Relaxed structures: Pm-3n V3Sn(100) on Fm-3m Au(111)

3 cells of V3Sn(100) on 10 of Au(111), with [010] along [1-21]; the film is strained by +2.2% and −1.7% in the plane and +0.0% along its normal. The learned potential PET-MAD placed the film on the substrate, for up to three pairs of terminations. DFT then relaxed up to 6 Å on each side of the interface, with the rest of the substrate held and the rest of the film rigid, and the same atoms of each slab alone.

The interface (50 Au, 15 Sn and 45 V atoms), relaxed in r2SCAN+rVV10:
110
Lattice="0 5.0357 0 -14.5368 0 0 0 0 35.84" pbc="T T F"
Au -14.535 1.676 6.631
Au -11.628 1.676 6.631
Au -8.721 1.676 6.631
Au -5.813 1.676 6.631
Au -2.906 1.676 6.631
Au -13.082 4.194 6.631
Au -10.174 4.194 6.631
Au -7.267 4.194 6.631
Au -4.36 4.194 6.631
Au -1.452 4.194 6.631
Au -13.083 2.514 9.059
Au -10.176 2.514 9.059
Au -7.268 2.514 9.059
Au -4.361 2.514 9.059
Au -1.454 2.514 9.059
Au -11.629 5.032 9.059
Au -8.722 5.032 9.059
Au -5.814 5.032 9.059
Au -2.907 5.032 9.059
Au 0 5.032 9.059
Au -13.083 0.839 11.43
Au -10.176 0.839 11.43
Au -7.268 0.839 11.43
Au -4.361 0.839 11.43
Au -1.454 0.839 11.43
Au -11.629 3.357 11.43
Au -8.722 3.357 11.43
Au -5.815 3.357 11.43
Au -2.907 3.357 11.43
Au 0 3.357 11.43
Au -11.625 1.899 13.735
Au -4.361 4.133 13.674
Au -13.263 4.139 13.764
Au -9.993 4.144 13.764
Au -7.222 4.175 13.787
Au -1.498 4.175 13.784
Au -8.708 1.594 13.893
Au -0.008 1.591 13.89
Au -5.803 1.663 13.986
Au -2.919 1.663 13.978
Au -11.63 0.09 15.622
Au -5.718 4.617 16.088
Au -2.996 4.625 16.085
Au -7.566 2.719 16.246
Au -1.167 2.709 16.236
Au -4.359 2.056 16.639
Au -14.264 0.407 16.659
Au -9.003 0.409 16.665
Au -13.041 2.963 16.877
Au -10.232 2.962 16.874
V -6.675 0.928 18.024
V -2.046 0.926 18.029
V -11.644 0.505 18.082
V -4.361 4.767 18.64
V -14.199 1.817 19.144
V -9.064 1.818 19.143
Sn -6.735 3.391 19.138
Sn -1.989 3.389 19.14
V -13.98 4.469 19.227
V -9.282 4.469 19.226
V -4.362 1.971 19.288
Sn -11.631 2.995 19.29
V -11.63 0.5 20.324
V -6.831 0.839 20.279
V -1.894 0.838 20.282
Sn -4.363 0.556 21.57
V -7.979 3.185 21.61
V -0.747 3.185 21.613
Sn -14.055 0.685 21.652
Sn -9.206 0.685 21.651
V -5.561 3.091 21.67
V -3.166 3.091 21.669
V -12.886 3.21 21.668
V -10.377 3.21 21.669
V -11.63 0.649 22.919
V -6.756 0.694 22.894
V -1.968 0.694 22.895
V -14.059 1.914 24.088
V -9.213 1.914 24.088
V -4.368 1.914 24.088
Sn -11.634 3.189 24.089
Sn -6.788 3.189 24.089
Sn -1.943 3.189 24.089
V -14.058 4.464 24.087
V -9.213 4.464 24.087
V -4.367 4.464 24.087
V -11.623 0.673 25.276
V -6.777 0.673 25.276
V -1.931 0.673 25.276
Sn -14.044 0.668 26.451
Sn -9.199 0.668 26.451
Sn -4.353 0.668 26.451
V -12.856 3.188 26.617
V -10.393 3.187 26.608
V -8.011 3.188 26.617
V -5.548 3.187 26.608
V -3.165 3.188 26.617
V -0.702 3.187 26.608
V -11.622 0.672 27.876
V -6.776 0.672 27.876
V -1.931 0.672 27.876
V -14.044 1.885 28.787
V -9.199 1.885 28.787
V -4.353 1.885 28.787
V -14.041 4.494 28.79
V -9.196 4.494 28.79
V -4.35 4.494 28.79
Sn -11.618 3.19 29.212
Sn -6.773 3.19 29.212
Sn -1.927 3.19 29.212

The strained slab of Pm-3n V3Sn(100) alone (15 Sn and 45 V atoms), relaxed in r2SCAN+rVV10:
60
Lattice="0 5.0357 0 -14.5368 0 0 0 0 25.6" pbc="T T F"
V -5.893 0.683 7.164
V -2.878 0.683 7.162
V -11.514 0.678 7.284
Sn -6.852 3.201 8.008
Sn -1.917 3.2 8.009
Sn -11.665 3.196 8.141
V -14.052 1.853 8.444
V -9.258 1.857 8.432
V -14.049 4.546 8.442
V -9.261 4.542 8.431
V -4.381 1.95 8.507
V -4.381 4.45 8.507
V -11.647 0.68 9.436
V -6.849 0.683 9.357
V -1.902 0.682 9.365
V -12.895 3.199 10.716
V -10.401 3.199 10.697
V -8.016 3.199 10.705
V -5.601 3.199 10.681
V -3.157 3.199 10.692
V -0.728 3.199 10.685
Sn -14.069 0.681 10.842
Sn -9.223 0.681 10.835
Sn -4.378 0.681 10.845
V -6.796 0.68 12.026
V -1.966 0.68 12.027
V -11.642 0.68 12.088
V -14.065 1.923 13.219
V -9.219 1.923 13.219
V -4.374 1.923 13.219
Sn -11.64 3.198 13.22
Sn -6.794 3.198 13.22
Sn -1.948 3.198 13.22
V -14.064 4.473 13.218
V -9.218 4.473 13.218
V -4.373 4.473 13.218
V -11.628 0.682 14.408
V -6.783 0.682 14.408
V -1.937 0.682 14.408
Sn -14.05 0.677 15.582
Sn -9.205 0.677 15.582
Sn -4.359 0.677 15.582
V -12.862 3.197 15.748
V -10.399 3.196 15.739
V -8.016 3.197 15.748
V -5.554 3.196 15.739
V -3.171 3.197 15.748
V -0.708 3.196 15.739
V -11.627 0.681 17.007
V -6.782 0.681 17.007
V -1.936 0.681 17.007
V -14.05 1.895 17.918
V -9.204 1.895 17.918
V -4.359 1.895 17.918
V -14.047 4.503 17.921
V -9.202 4.503 17.921
V -4.356 4.503 17.921
Sn -11.624 3.199 18.343
Sn -6.778 3.199 18.343
Sn -1.933 3.199 18.343

The interface (50 Au, 15 Sn and 45 V atoms), relaxed in r2SCAN+rVV10:
110
Lattice="0 5.0357 0 -14.5368 0 0 0 0 35.84" pbc="T T F"
Au -14.535 1.676 6.625
Au -11.628 1.676 6.625
Au -8.721 1.676 6.625
Au -5.813 1.676 6.625
Au -2.906 1.676 6.625
Au -13.082 4.194 6.625
Au -10.174 4.194 6.625
Au -7.267 4.194 6.625
Au -4.36 4.194 6.625
Au -1.452 4.194 6.625
Au -13.083 2.514 9.053
Au -10.176 2.514 9.053
Au -7.268 2.514 9.053
Au -4.361 2.514 9.053
Au -1.454 2.514 9.053
Au -11.629 5.032 9.053
Au -8.722 5.032 9.053
Au -5.814 5.032 9.053
Au -2.907 5.032 9.053
Au 0 5.032 9.053
Au -13.083 0.839 11.424
Au -10.176 0.839 11.424
Au -7.268 0.839 11.424
Au -4.361 0.839 11.424
Au -1.454 0.839 11.424
Au -11.629 3.357 11.424
Au -8.722 3.357 11.424
Au -5.815 3.357 11.424
Au -2.907 3.357 11.424
Au 0 3.357 11.424
Au -2.908 1.647 13.743
Au -14.501 1.707 13.744
Au -5.849 1.708 13.748
Au -11.639 1.679 13.783
Au -8.71 1.678 13.789
Au -13.068 4.175 13.826
Au -7.283 4.177 13.831
Au -4.353 4.2 13.782
Au -1.464 4.2 13.779
Au -10.173 4.203 13.861
Au -5.76 0.141 16.09
Au -0.052 0.136 16.082
Au -10.181 2.392 16.122
Au -4.295 2.482 16.069
Au -1.506 2.479 16.061
Au -11.767 0.057 16.246
Au -8.586 0.046 16.266
Au -13.033 2.638 16.426
Au -7.329 2.623 16.411
Au -2.908 4.939 16.373
Sn -5.365 3.627 18.344
Sn -0.5 3.65 18.345
Sn -10.199 4.016 18.346
V -13.828 1.119 18.497
V -6.575 1.1 18.498
V -4.171 1.133 18.463
V -1.694 1.157 18.465
V -11.398 1.487 18.513
V -9.002 1.49 18.513
V -2.933 3.726 19.559
V -12.617 3.775 19.561
V -7.783 3.765 19.56
V -10.201 2.558 20.744
V -5.349 2.485 20.826
V -0.521 2.492 20.819
V -5.362 4.962 20.766
V -0.504 4.967 20.771
V -10.205 0.029 20.868
Sn -7.777 1.249 20.885
Sn -2.934 1.202 20.858
Sn -12.628 1.258 20.884
V -2.934 3.724 21.998
V -12.625 3.773 22.014
V -7.779 3.766 22.016
V -13.857 1.236 23.281
V -11.392 1.232 23.28
V -9.011 1.236 23.281
V -6.547 1.232 23.28
V -4.166 1.236 23.281
V -1.701 1.232 23.28
Sn -10.202 3.751 23.279
Sn -5.356 3.751 23.279
Sn -0.511 3.751 23.279
V -12.624 3.753 24.528
V -7.779 3.753 24.528
V -2.933 3.753 24.528
Sn -12.629 1.234 25.692
Sn -7.784 1.234 25.692
Sn -2.938 1.234 25.692
V -10.207 2.517 25.721
V -5.362 2.517 25.721
V -0.516 2.517 25.721
V -10.208 4.987 25.723
V -5.363 4.987 25.723
V -0.517 4.987 25.723
V -12.629 3.754 27.034
V -7.783 3.754 27.034
V -2.938 3.754 27.034
V -13.659 1.234 28.19
V -11.592 1.234 28.185
V -8.814 1.234 28.19
V -6.746 1.234 28.185
V -3.968 1.234 28.19
V -1.901 1.234 28.185
Sn -10.206 3.75 28.293
Sn -5.36 3.75 28.293
Sn -0.515 3.75 28.293
V -12.629 3.749 29.24
V -7.784 3.749 29.24
V -2.938 3.749 29.24

The strained slab of Pm-3n V3Sn(100) alone (15 Sn and 45 V atoms), relaxed in r2SCAN+rVV10:
60
Lattice="0 5.0357 0 -14.5368 0 0 0 0 25.6" pbc="T T F"
Sn -10.202 3.76 7.219
Sn -5.356 3.76 7.219
Sn -0.511 3.76 7.219
V -14.059 1.246 7.735
V -11.189 1.238 7.735
V -9.214 1.246 7.735
V -6.343 1.238 7.735
V -4.368 1.246 7.735
V -1.497 1.238 7.735
V -12.624 3.762 8.679
V -7.779 3.762 8.679
V -2.933 3.762 8.679
V -10.202 2.564 9.881
V -5.356 2.564 9.881
V -0.511 2.564 9.881
V -10.202 4.958 9.88
V -5.356 4.958 9.88
V -0.511 4.958 9.88
Sn -12.625 1.244 10.01
Sn -7.779 1.244 10.01
Sn -2.934 1.244 10.01
V -12.624 3.761 11.116
V -7.779 3.761 11.116
V -2.933 3.761 11.116
V -13.856 1.247 12.407
V -11.392 1.243 12.406
V -9.011 1.247 12.407
V -6.546 1.243 12.406
V -4.165 1.247 12.407
V -1.701 1.243 12.406
Sn -10.201 3.762 12.405
Sn -5.356 3.762 12.405
Sn -0.51 3.762 12.405
V -12.624 3.764 13.653
V -7.778 3.764 13.653
V -2.933 3.764 13.653
Sn -12.629 1.245 14.818
Sn -7.783 1.245 14.818
Sn -2.938 1.245 14.818
V -10.207 2.528 14.846
V -5.361 2.528 14.846
V -0.516 2.528 14.846
V -10.208 4.998 14.848
V -5.362 4.998 14.848
V -0.517 4.998 14.848
V -12.628 3.765 16.159
V -7.783 3.765 16.159
V -2.937 3.765 16.159
V -13.659 1.245 17.316
V -11.591 1.245 17.31
V -8.813 1.245 17.316
V -6.746 1.245 17.31
V -3.968 1.245 17.316
V -1.9 1.245 17.31
Sn -10.205 3.761 17.418
Sn -5.36 3.761 17.418
Sn -0.514 3.761 17.418
V -12.629 3.76 18.365
V -7.783 3.76 18.365
V -2.938 3.76 18.365
